Relaxed structures: Ni2SSe

The S and Se atoms of Ni2SSe were arranged in different patterns on the sites that they share. All patterns used one cell of 16 atoms with 8 of these sites, and the atoms and the lattice relaxed.

Ni2SSe (P-4m2), relaxed in PBEsol (VASP):
{"group": "P-4m2", "cell": {"a": 3.398, "c": 5.786}, "sites": [["Ni", "2g", 0, 0.5, 0.2656], ["S", "1d", 0, 0, 0.5], ["Se", "1a", 0, 0, 0]]}

Ni2SSe (P-4m2), relaxed in WC (SIESTA):
{"group": "P-4m2", "cell": {"a": 3.357, "c": 6.007}, "sites": [["Ni", "2g", 0, 0.5, 0.2675], ["S", "1d", 0, 0, 0.5], ["Se", "1a", 0, 0, 0]]}

Ni2SSe (Cmmm), relaxed in r2SCAN (VASP):
{"group": "Cmmm", "cell": {"a": 6.782, "b": 11.902, "c": 3.389}, "sites": [["Ni", "2c", 0, 0.5, 0.5], ["Ni", "2d", 0, 0, 0.5], ["Ni", "4e", 0.25, 0.25, 0], ["S", "4i", 0, 0.125, 0], ["Se", "4i", 0, 0.3748, 0]]}

Ni2SSe (Cmmm), relaxed in PBEsol (VASP):
{"group": "Cmmm", "cell": {"a": 6.767, "b": 11.73, "c": 3.379}, "sites": [["Ni", "2c", 0, 0.5, 0.5], ["Ni", "2d", 0, 0, 0.5], ["Ni", "4e", 0.25, 0.25, 0], ["S", "4i", 0, 0.125, 0], ["Se", "4i", 0, 0.3746, 0]]}

Ni2SSe (Cmmm), relaxed in WC (SIESTA):
{"group": "Cmmm", "cell": {"a": 6.737, "b": 12.035, "c": 3.365}, "sites": [["Ni", "2c", 0, 0.5, 0.5], ["Ni", "2d", 0, 0, 0.5], ["Ni", "4e", 0.25, 0.25, 0], ["S", "4i", 0, 0.1248, 0], ["Se", "4i", 0, 0.3747, 0]]}

Ni2SSe (I-4m2), relaxed in PBEsol (VASP):
{"group": "I-4m2", "cell": {"a": 6.777, "c": 11.66}, "sites": [["Ni", "8i", 0, 0.2563, 0.8783], ["Ni", "8i", 0, 0.2566, 0.3792], ["S", "2a", 0, 0, 0], ["S", "2d", 0, 0.5, 0.75], ["S", "4f", 0, 0.5, 0.5006], ["Se", "2b", 0, 0, 0.5], ["Se", "2c", 0, 0.5, 0.25], ["Se", "4e", 0, 0, 0.2502]]}

Ni2SSe (I-4m2), relaxed in WC (SIESTA):
{"group": "I-4m2", "cell": {"a": 6.728, "c": 12.018}, "sites": [["Ni", "8i", 0, 0.2571, 0.8789], ["Ni", "8i", 0, 0.2578, 0.3799], ["S", "2a", 0, 0, 0], ["S", "2d", 0, 0.5, 0.75], ["S", "4f", 0, 0.5, 0.5009], ["Se", "2b", 0, 0, 0.5], ["Se", "2c", 0, 0.5, 0.25], ["Se", "4e", 0, 0, 0.2503]]}

Ni2SSe (P42/mcm), relaxed in r2SCAN (VASP):
{"group": "P4_2/mcm", "cell": {"a": 4.791, "c": 5.929}, "sites": [["Ni", "4j", 0.2382, 0.2382, 0.5], ["S", "2b", 0, 0, 0.25], ["Se", "2d", 0.5, 0.5, 0.25]]}

Ni2SSe (P42/mcm), relaxed in PBEsol (VASP):
{"group": "P4_2/mcm", "cell": {"a": 4.786, "c": 5.828}, "sites": [["Ni", "4j", 0.2374, 0.2374, 0.5], ["S", "2b", 0, 0, 0.25], ["Se", "2d", 0.5, 0.5, 0.25]]}

Ni2SSe (P42/mcm), relaxed in WC (SIESTA):
{"group": "P4_2/mcm", "cell": {"a": 4.753, "c": 6.001}, "sites": [["Ni", "4j", 0.2352, 0.2352, 0.5], ["S", "2b", 0, 0, 0.25], ["Se", "2d", 0.5, 0.5, 0.25]]}
